Relaxed surfaces of CaCN2Be4 (R-3m)

Miller indices refer to the conventional cell with roughly a = 3.1 Å, c = 23.9 Å. A slab's termination, or an adsorbate's site, needn't be the most stable one. Unless it was free, the lattice is the bulk crystal's, which may come from another functional.

A (10-14) slab (20 Be, 5 C, 5 Ca and 10 N atoms), relaxed in r2SCAN:
40
Lattice="3.0715 0 0 0 8.7751 0 0 0 26.2642" pbc="T T F"
Be 0 3.972 7.824
Be 1.536 1.294 7.9
Ca 0 6.674 8.002
N 1.536 4.723 8.107
C 0 2.229 8.286
N 1.536 8.509 8.468
Be 1.536 3.109 8.871
Be 0 0.495 9.072
Be 1.536 5.055 9.927
Be 0 2.37 10.2
N 0 5.824 10.505
C 1.536 3.311 10.712
Ca 1.536 7.667 10.67
N 0 0.794 10.878
Be 0 4.248 11.247
Be 1.536 1.584 11.485
Be 0 6.105 12.38
Be 1.536 3.463 12.575
N 1.536 6.895 12.976
Ca 0 0 13.132
C 0 4.388 13.132
N 1.536 1.88 13.288
Be 1.536 5.313 13.689
Be 0 2.671 13.884
Be 1.536 7.191 14.779
Be 0 4.527 15.017
N 0 7.981 15.386
Ca 1.536 1.108 15.594
C 1.536 5.464 15.552
N 0 2.951 15.76
Be 0 6.405 16.064
Be 1.536 3.72 16.337
Be 0 8.28 17.192
Be 1.536 5.666 17.393
N 1.536 0.266 17.797
C 0 6.547 17.978
N 1.536 4.052 18.157
Ca 0 2.101 18.262
Be 0 4.803 18.441
Be 1.536 7.481 18.364
